Relaxed structures: R-3c CaCO3(10-14) on Cmce FeSi2(010)

2 cells of CaCO3(10-14) on 1 of FeSi2(010), with [20-2-1] along [001]; the film is strained by −2.1% and −3.8% in the plane and +2.7% along its normal. The learned potential PET-MAD placed the film on the substrate, for up to three pairs of terminations. DFT then relaxed up to 6 Å on each side of the interface, with the rest of the substrate held and the rest of the film rigid, and the same atoms of each slab alone.

The interface (24 C, 24 Ca, 48 Fe, 72 O and 96 Si atoms), relaxed in r2SCAN+rVV10:
264
Lattice="7.7428 0 0 0 9.7996 0 0 0 56" pbc="T T F"
Fe 1.546 9.797 6.893
Si 3.542 1.174 7.059
Si 3.542 8.621 7.06
Si 7.362 1.242 7.371
Si 7.357 8.551 7.371
Fe 5.421 0 7.713
Si 1.776 1.273 8.732
Si 1.774 8.525 8.732
Si 2.172 3.665 8.804
Si 2.174 6.131 8.802
Fe 3.91 2.143 9.099
Fe 0.056 2.758 9.136
Fe 0.058 7.04 9.135
Fe 3.909 7.66 9.1
Si 5.63 3.709 9.31
Si 5.63 6.094 9.31
Si 6.017 1.262 9.452
Si 6.016 8.539 9.453
Fe 2.405 -0.001 10.584
Fe 1.46 4.9 10.616
Si 0.382 1.253 10.82
Si 3.539 3.656 10.822
Si 3.539 6.146 10.821
Si 0.384 8.548 10.82
Si 4.248 1.259 11.172
Si 7.335 3.649 11.168
Si 7.335 6.15 11.166
Si 4.248 8.541 11.175
Fe 5.359 4.899 11.461
Fe 6.277 9.797 11.457
Si 2.11 1.243 12.577
Si 1.764 3.659 12.572
Si 1.766 6.14 12.573
Si 2.112 8.556 12.576
Fe 0 2.123 12.913
Fe 3.871 2.776 12.913
Fe 3.871 7.023 12.913
Fe 0 7.676 12.913
Si 5.629 1.241 13.256
Si 5.985 3.659 13.256
Si 5.985 6.141 13.256
Si 5.629 8.559 13.256
Fe 1.452 0 14.398
Fe 2.42 4.9 14.398
Si 3.487 1.257 14.656
Si 0.385 3.643 14.656
Si 0.385 6.157 14.656
Si 3.487 8.543 14.656
Si 7.358 1.257 15.018
Si 4.256 3.643 15.018
Si 4.256 6.157 15.018
Si 7.358 8.543 15.018
Fe 5.323 0 15.276
Fe 6.291 4.9 15.276
Si 1.758 1.241 16.418
Si 2.114 3.659 16.418
Si 2.114 6.141 16.418
Si 1.758 8.559 16.418
Fe 3.871 2.123 16.761
Fe 0 2.776 16.761
Fe 0 7.023 16.761
Fe 3.871 7.676 16.761
Si 5.985 1.241 17.103
Si 5.629 3.659 17.103
Si 5.629 6.141 17.103
Si 5.985 8.559 17.103
Fe 2.42 0 18.246
Fe 1.452 4.9 18.246
Si 0.385 1.257 18.504
Si 3.487 3.643 18.504
Si 3.487 6.157 18.504
Si 0.385 8.543 18.504
Si 4.256 1.257 18.865
Si 7.358 3.643 18.865
Si 7.358 6.157 18.865
Si 4.256 8.543 18.865
Fe 6.291 0 19.123
Fe 5.323 4.9 19.123
Si 2.114 1.241 20.266
Si 1.758 3.659 20.266
Si 1.758 6.141 20.266
Si 2.114 8.559 20.266
Fe 0 2.123 20.608
Fe 3.871 2.776 20.608
Fe 3.871 7.023 20.608
Fe 0 7.676 20.608
Si 5.629 1.241 20.951
Si 5.985 3.659 20.951
Si 5.985 6.141 20.951
Si 5.629 8.559 20.951
Fe 1.452 0 22.093
Fe 2.42 4.9 22.093
Si 3.487 1.257 22.351
Si 0.385 3.643 22.351
Si 0.385 6.157 22.351
Si 3.487 8.543 22.351
Si 7.358 1.257 22.713
Si 4.256 3.643 22.713
Si 4.256 6.157 22.713
Si 7.358 8.543 22.713
Fe 5.323 0 22.97
Fe 6.291 4.9 22.97
Si 1.758 1.241 24.113
Si 2.114 3.659 24.113
Si 2.114 6.141 24.113
Si 1.758 8.559 24.113
Fe 3.871 2.123 24.456
Fe 0 2.776 24.456
Fe 0 7.023 24.456
Fe 3.871 7.676 24.456
Si 5.988 1.239 24.801
Si 5.623 3.657 24.799
Si 5.623 6.139 24.797
Si 5.987 8.56 24.798
Fe 2.406 0.002 25.916
Fe 1.444 4.894 25.923
Si 0.417 1.249 26.222
Si 3.479 3.637 26.211
Si 3.481 6.153 26.2
Si 0.416 8.554 26.212
Si 4.2 1.252 26.556
Si 7.339 3.644 26.565
Si 7.349 6.145 26.552
Si 4.207 8.549 26.55
Fe 5.319 4.893 26.822
Fe 6.293 9.797 26.829
Si 1.719 3.649 27.932
Si 1.73 6.152 27.917
Si 2.102 8.581 28.028
Si 2.095 1.216 28.061
Fe 7.684 7.654 28.236
Fe 7.685 2.139 28.256
Fe 3.839 2.755 28.313
Fe 3.842 7.034 28.286
Si 5.567 1.321 28.523
Si 5.565 8.472 28.527
Si 5.979 3.654 28.722
Si 5.99 6.131 28.668
Fe 2.304 4.92 29.695
Si 0.401 3.633 29.994
Si 0.381 6.154 29.958
Si 4.223 6.032 30.298
Si 4.114 3.699 30.366
Fe 6.247 4.908 30.589
O 4.01 2.941 31.98
O 7.406 9.659 32.215
O 3.528 0.135 32.466
O 3.381 7.694 32.536
O 6.555 4.593 32.558
Ca 1.601 1.33 32.766
Ca 1.759 6.191 32.903
C 3.881 8.795 32.912
Ca 5.636 1.134 32.969
O 7.427 2.594 33.013
O 7.55 7.539 32.968
C 0.158 8.771 32.992
C 4.109 3.62 33.145
C 7.448 3.864 33.137
Ca 5.483 6.532 33.13
O 3.711 4.804 33.253
O 4.885 8.749 33.748
O 0.621 4.424 33.842
O 1.083 9.144 33.815
O 4.611 2.94 34.082
O 2.104 2.002 35.057
O 6.29 0.748 35.218
O 2.175 6.755 35.2
O 5.898 5.797 35.318
O 3.047 0.186 35.921
C 2.883 1.457 35.922
C 6.967 1.378 36.105
Ca 1.121 3.873 36.077
C 2.939 6.326 36.135
C 6.763 6.314 36.118
O 6.904 7.587 36.142
Ca 1.161 8.703 36.063
Ca 4.989 8.833 36.101
O 6.918 2.658 36.173
Ca 4.964 3.843 36.177
O 3.042 5.071 36.353
O 3.483 2.167 36.814
O 7.681 0.719 36.949
O 7.458 5.573 36.9
O 3.575 7.159 36.885
O 1.276 3.284 38.329
O 5.061 4.591 38.337
O 1.276 8.184 38.329
O 5.061 9.491 38.337
O 5.859 2.669 39.119
O 5.859 7.569 39.119
Ca 0.025 1.478 39.185
Ca 3.893 1.477 39.18
C 1.973 3.903 39.207
C 5.811 3.947 39.166
Ca 0.025 6.378 39.185
Ca 3.893 6.377 39.18
C 1.973 8.803 39.207
C 5.811 8.847 39.166
O 1.929 0.282 39.251
O 1.929 5.182 39.251
O 2.721 3.256 40.036
O 6.522 4.566 40.03
O 2.721 8.156 40.036
O 6.522 9.465 40.03
O 4.275 0.834 41.424
O 0.317 2.141 41.433
O 4.275 5.734 41.424
O 0.317 7.041 41.433
O 1.115 0.219 42.215
O 1.115 5.119 42.215
C 1.067 1.497 42.261
C 4.972 1.453 42.303
O 4.928 2.732 42.347
Ca 3.023 3.928 42.281
Ca 6.892 3.927 42.276
C 1.067 6.397 42.261
C 4.972 6.353 42.303
O 4.928 7.632 42.347
Ca 3.023 8.828 42.281
Ca 6.892 8.827 42.276
O 5.72 0.806 43.131
O 1.778 2.116 43.125
O 5.72 5.706 43.131
O 1.778 7.015 43.125
O 7.189 3.198 44.57
O 3.311 4.679 44.565
O 7.189 8.098 44.57
O 3.311 9.579 44.565
O 0.023 0.306 45.304
O 3.886 2.672 45.31
O 0.023 5.206 45.304
O 3.886 7.572 45.31
Ca 1.951 1.499 45.374
Ca 5.826 1.482 45.368
C 0.119 3.934 45.376
C 3.987 3.945 45.373
Ca 1.951 6.399 45.374
Ca 5.826 6.382 45.368
C 0.119 8.834 45.376
C 3.987 8.845 45.373
O 0.909 3.403 46.238
O 4.781 4.477 46.229
O 0.909 8.303 46.238
O 4.781 9.377 46.229
O 2.185 1.174 47.64
O 6.058 1.804 47.636
O 2.185 6.074 47.64
O 6.058 6.704 47.636
Ca 1.513 3.933 48.44
Ca 5.384 3.939 48.434
Ca 1.513 8.833 48.44
Ca 5.384 8.839 48.434
C 3.125 1.394 48.516
C 6.996 1.579 48.512
C 3.125 6.294 48.516
C 6.996 6.479 48.512
O 7.326 0.367 48.755
O 3.456 2.606 48.762
O 7.326 5.267 48.755
O 3.456 7.506 48.762
O 3.62 0.395 49.129
O 7.491 2.576 49.131
O 3.62 5.295 49.129
O 7.491 7.476 49.131

The strained slab of R-3c CaCO3(10-14) alone (24 C, 24 Ca and 72 O atoms), relaxed in r2SCAN+rVV10:
120
Lattice="7.7428 0 0 0 9.7996 0 0 0 30.24" pbc="T T F"
O 7.349 0.007 6.694
O 3.482 7.714 6.706
O 2.881 3.077 6.77
O 6.72 4.64 6.761
O 3.561 0.157 6.915
O 7.426 7.565 6.915
C 0.06 8.745 7.237
C 3.935 8.778 7.246
Ca 1.59 1.327 7.408
Ca 5.457 6.399 7.421
Ca 5.588 1.291 7.533
O 7.461 2.684 7.523
C 3.624 3.744 7.545
C 7.482 3.978 7.519
Ca 1.713 6.438 7.536
O 3.584 5.038 7.563
O 4.879 8.662 8.14
O 1.011 8.864 8.125
O 4.459 3.141 8.345
O 0.574 4.584 8.317
O 6.176 0.766 9.692
O 1.991 1.945 9.651
O 5.87 5.801 9.663
O 2.233 6.931 9.715
O 3.009 0.141 10.424
C 2.852 1.415 10.448
Ca 0.998 3.875 10.497
Ca 4.874 3.874 10.517
C 6.721 6.32 10.477
O 6.884 7.593 10.471
Ca 1.053 8.781 10.484
Ca 4.934 8.77 10.5
C 6.854 1.396 10.583
C 2.954 6.338 10.597
O 6.805 2.668 10.655
O 2.927 5.066 10.703
O 3.531 2.126 11.268
O 7.385 5.594 11.298
O 7.578 0.726 11.405
O 3.692 7.035 11.379
O 1.265 3.25 12.749
O 1.265 8.15 12.749
O 5.049 4.557 12.758
O 5.049 9.457 12.758
O 5.847 2.635 13.54
O 5.847 7.534 13.54
Ca 0.013 1.444 13.606
Ca 3.881 1.443 13.601
C 1.962 3.869 13.628
C 5.8 3.913 13.586
Ca 0.013 6.344 13.606
Ca 3.881 6.343 13.601
C 1.962 8.768 13.628
C 5.8 8.813 13.586
O 1.917 0.248 13.672
O 1.917 5.148 13.672
O 2.71 3.222 14.457
O 6.511 4.532 14.45
O 2.71 8.121 14.457
O 6.511 9.431 14.45
O 4.264 0.8 15.845
O 4.264 5.7 15.845
O 0.305 2.107 15.854
O 0.305 7.007 15.854
O 1.104 0.185 16.636
O 1.104 5.085 16.636
C 4.961 1.419 16.724
C 1.056 1.463 16.682
Ca 3.012 3.894 16.702
Ca 6.88 3.893 16.696
C 4.961 6.319 16.724
C 1.056 6.363 16.682
Ca 3.012 8.794 16.702
Ca 6.88 8.793 16.696
O 4.916 2.698 16.768
O 4.916 7.598 16.768
O 1.767 2.082 17.546
O 1.767 6.981 17.546
O 5.709 0.772 17.552
O 5.709 5.672 17.552
O 7.177 3.164 18.991
O 3.3 4.645 18.986
O 7.177 8.064 18.991
O 3.3 9.545 18.986
O 0.012 0.272 19.725
O 3.875 2.638 19.731
O 0.012 5.172 19.725
O 3.875 7.538 19.731
Ca 5.815 1.448 19.789
Ca 1.94 1.465 19.795
C 0.108 3.9 19.797
C 3.976 3.911 19.794
Ca 5.815 6.348 19.789
Ca 1.94 6.365 19.795
C 0.108 8.8 19.797
C 3.976 8.81 19.794
O 4.769 4.443 20.65
O 4.769 9.343 20.65
O 0.897 3.369 20.659
O 0.897 8.269 20.659
O 2.174 1.14 22.061
O 6.047 1.77 22.057
O 2.174 6.04 22.061
O 6.047 6.669 22.057
C 3.113 1.36 22.936
C 6.985 1.545 22.933
Ca 1.502 3.899 22.861
Ca 5.372 3.905 22.855
C 3.113 6.26 22.936
C 6.985 6.445 22.933
Ca 1.502 8.799 22.861
Ca 5.372 8.805 22.855
O 7.315 0.333 23.176
O 3.444 2.572 23.182
O 7.315 5.233 23.176
O 3.444 7.472 23.182
O 3.609 0.361 23.549
O 3.609 5.261 23.549
O 7.479 2.542 23.552
O 7.479 7.442 23.552

The interface (24 C, 24 Ca, 48 Fe, 72 O and 96 Si atoms), relaxed in r2SCAN+rVV10:
264
Lattice="7.7428 0 0 0 9.7996 0 0 0 56" pbc="T T F"
Si 2.115 1.288 6.997
Si 1.759 3.605 6.993
Fe 7.724 2.141 7.305
Fe 3.892 2.757 7.31
Si 5.615 1.216 7.563
Si 6.005 3.678 7.564
Fe 1.499 0.002 8.741
Fe 2.372 4.897 8.737
Si 3.567 1.244 8.947
Si 0.306 3.652 8.942
Si 0.396 6.089 8.957
Si 3.479 8.603 8.953
Si 4.258 6.197 9.219
Si 7.357 8.507 9.227
Si 7.352 1.222 9.297
Si 4.264 3.676 9.296
Fe 6.223 4.95 9.568
Fe 5.391 9.748 9.569
Si 1.772 1.236 10.685
Si 2.103 3.664 10.68
Si 2.129 6.145 10.684
Si 1.746 8.553 10.686
Fe 7.739 7.009 11.044
Fe 3.879 7.691 11.047
Fe 3.866 2.138 11.053
Fe 0.006 2.765 11.051
Si 5.976 1.234 11.363
Si 5.635 3.668 11.362
Si 5.601 6.153 11.379
Si 6.015 8.549 11.382
Fe 2.413 0.002 12.528
Fe 1.458 4.897 12.528
Si 0.385 1.257 12.764
Si 3.487 3.643 12.764
Si 3.487 6.157 12.764
Si 0.385 8.543 12.764
Si 4.256 1.257 13.126
Si 7.358 3.643 13.126
Si 7.358 6.157 13.126
Si 4.256 8.543 13.126
Fe 6.291 0 13.384
Fe 5.323 4.9 13.384
Si 2.114 1.241 14.527
Si 1.758 3.659 14.527
Si 1.758 6.141 14.527
Si 2.114 8.559 14.527
Fe 0 2.123 14.869
Fe 3.871 2.776 14.869
Fe 3.871 7.023 14.869
Fe 0 7.676 14.869
Si 5.629 1.241 15.211
Si 5.985 3.659 15.211
Si 5.985 6.141 15.211
Si 5.629 8.559 15.211
Fe 1.452 0 16.354
Fe 2.42 4.9 16.354
Si 3.487 1.257 16.612
Si 0.385 3.643 16.612
Si 0.385 6.157 16.612
Si 3.487 8.543 16.612
Si 7.358 1.257 16.974
Si 4.256 3.643 16.974
Si 4.256 6.157 16.974
Si 7.358 8.543 16.974
Fe 5.323 0 17.231
Fe 6.291 4.9 17.231
Si 1.758 1.241 18.374
Si 2.114 3.659 18.374
Si 2.114 6.141 18.374
Si 1.758 8.559 18.374
Fe 3.871 2.123 18.716
Fe 0 2.776 18.716
Fe 0 7.023 18.716
Fe 3.871 7.676 18.716
Si 5.985 1.241 19.059
Si 5.629 3.659 19.059
Si 5.629 6.141 19.059
Si 5.985 8.559 19.059
Fe 2.42 0 20.201
Fe 1.452 4.9 20.201
Si 0.385 1.257 20.459
Si 3.487 3.643 20.459
Si 3.487 6.157 20.459
Si 0.385 8.543 20.459
Si 4.256 1.257 20.821
Si 7.358 3.643 20.821
Si 7.358 6.157 20.821
Si 4.256 8.543 20.821
Fe 6.291 0 21.078
Fe 5.323 4.9 21.078
Si 2.114 1.241 22.221
Si 1.758 3.659 22.221
Si 1.758 6.141 22.221
Si 2.114 8.559 22.221
Fe 0 2.123 22.564
Fe 3.871 2.776 22.564
Fe 3.871 7.023 22.564
Fe 0 7.676 22.564
Si 5.629 1.241 22.906
Si 5.985 3.659 22.906
Si 5.985 6.141 22.906
Si 5.629 8.559 22.906
Fe 1.452 0 24.049
Fe 2.42 4.9 24.049
Si 3.487 1.257 24.306
Si 0.385 3.643 24.306
Si 0.385 6.157 24.306
Si 3.487 8.543 24.306
Si 7.36 1.26 24.664
Si 4.256 3.64 24.664
Si 4.254 6.156 24.668
Si 7.361 8.544 24.668
Fe 5.331 0 24.923
Fe 6.285 4.901 24.925
Si 1.74 1.246 26.07
Si 2.136 3.651 26.069
Si 2.124 6.133 26.079
Si 1.751 8.563 26.076
Fe 3.869 2.111 26.41
Fe 0.008 2.789 26.414
Fe 7.739 7.026 26.406
Fe 3.877 7.672 26.406
Si 6.011 1.256 26.748
Si 5.61 3.644 26.749
Si 5.623 6.132 26.757
Si 5.992 8.568 26.758
Fe 2.384 0.021 27.885
Fe 1.491 4.871 27.89
Si 0.41 1.275 28.221
Si 3.467 3.616 28.227
Si 3.502 6.14 28.193
Si 0.387 8.557 28.194
Si 4.295 1.17 28.478
Si 7.323 3.727 28.489
Si 7.444 6.161 28.474
Si 4.167 8.524 28.484
Fe 6.278 0.019 28.724
Fe 5.345 4.874 28.723
Si 1.73 6.095 29.843
Si 2.145 8.624 29.884
Si 6.009 6.212 30.325
Fe 3.862 7.072 30.277
Fe 0.073 7.615 30.29
Si 5.593 8.546 30.352
O 2.928 1.451 32.16
O 6.825 3.52 32.271
O 3.423 6.598 32.261
O 7.508 8.075 32.311
O 2.83 3.692 32.363
O 6.75 1.286 32.535
C 2.47 2.512 32.703
Ca 0.98 0.164 32.828
C 6.351 2.468 32.803
Ca 4.781 4.793 32.855
Ca 4.673 0.223 33.029
Ca 0.824 4.819 32.97
C 2.732 7.281 33.111
C 6.685 7.489 33.127
O 6.639 6.213 33.18
O 2.825 8.553 33.178
O 1.547 2.389 33.614
O 5.344 2.598 33.63
O 1.941 6.641 33.899
O 5.92 8.204 33.866
O 4.391 5.479 35.11
O 0.584 9.403 35.118
O 4.143 0.696 35.215
O 0.262 4.307 35.17
C 7.449 0.068 35.937
O 3.371 3.703 35.946
C 3.547 4.976 35.942
O 7.245 1.335 35.972
Ca 1.474 2.483 35.965
Ca 5.336 2.531 35.999
Ca 5.408 7.377 36.025
Ca 1.521 7.459 36.031
C 3.454 0.083 36.106
C 7.325 4.93 36.062
O 7.378 6.204 36.154
O 3.497 8.61 36.198
O 6.812 9.098 36.74
O 2.911 5.713 36.775
O 2.722 0.767 36.909
O 6.587 4.261 36.873
O 1.299 3.137 38.247
O 1.299 8.036 38.247
O 5.257 1.829 38.256
O 5.257 6.729 38.256
O 4.459 3.752 39.038
O 4.459 8.652 39.038
Ca 2.55 0.042 39.104
Ca 6.425 0.044 39.099
C 0.602 2.518 39.126
C 4.506 2.473 39.084
Ca 2.55 4.942 39.104
Ca 6.425 4.943 39.099
C 0.602 7.418 39.126
C 4.506 7.373 39.084
O 0.646 1.239 39.17
O 0.646 6.139 39.17
O 3.796 1.855 39.948
O 3.796 6.755 39.948
O 7.597 3.165 39.955
O 7.597 8.065 39.955
O 6.043 0.687 41.343
O 6.043 5.587 41.343
O 2.259 4.279 41.351
O 2.259 9.179 41.351
O 1.46 1.302 42.134
O 1.46 6.202 42.134
C 1.508 0.023 42.18
C 5.346 0.068 42.221
Ca 3.426 2.494 42.194
Ca 7.294 2.492 42.2
C 1.508 4.923 42.18
C 5.346 4.968 42.221
Ca 3.426 7.393 42.194
Ca 7.294 7.392 42.2
O 5.39 3.689 42.266
O 5.39 8.588 42.266
O 0.797 4.305 43.044
O 0.797 9.205 43.044
O 4.598 0.715 43.05
O 4.598 5.615 43.05
O 7.007 1.742 44.484
O 3.129 3.223 44.489
O 7.007 6.641 44.484
O 3.129 8.122 44.489
O 2.552 1.214 45.223
O 6.432 3.748 45.229
O 2.552 6.114 45.223
O 6.432 8.648 45.229
Ca 0.624 0.022 45.292
Ca 4.492 0.039 45.287
C 2.456 2.487 45.294
C 6.331 2.476 45.291
Ca 0.624 4.921 45.292
Ca 4.492 4.939 45.287
C 2.456 7.386 45.294
C 6.331 7.376 45.291
O 5.537 1.943 46.148
O 5.537 6.843 46.148
O 1.666 3.017 46.156
O 1.666 7.917 46.156
O 0.39 0.346 47.559
O 4.26 4.617 47.555
O 0.39 5.246 47.559
O 4.26 9.517 47.555
C 7.193 0.126 48.434
Ca 1.062 2.487 48.358
Ca 4.934 2.482 48.353
C 3.322 4.841 48.431
C 7.193 5.026 48.434
Ca 1.062 7.387 48.358
Ca 4.934 7.381 48.353
C 3.322 9.741 48.431
O 2.992 1.154 48.673
O 6.862 3.814 48.68
O 2.992 6.054 48.673
O 6.862 8.714 48.68
O 6.697 1.125 49.047
O 2.827 3.844 49.05
O 6.697 6.025 49.047
O 2.827 8.744 49.05
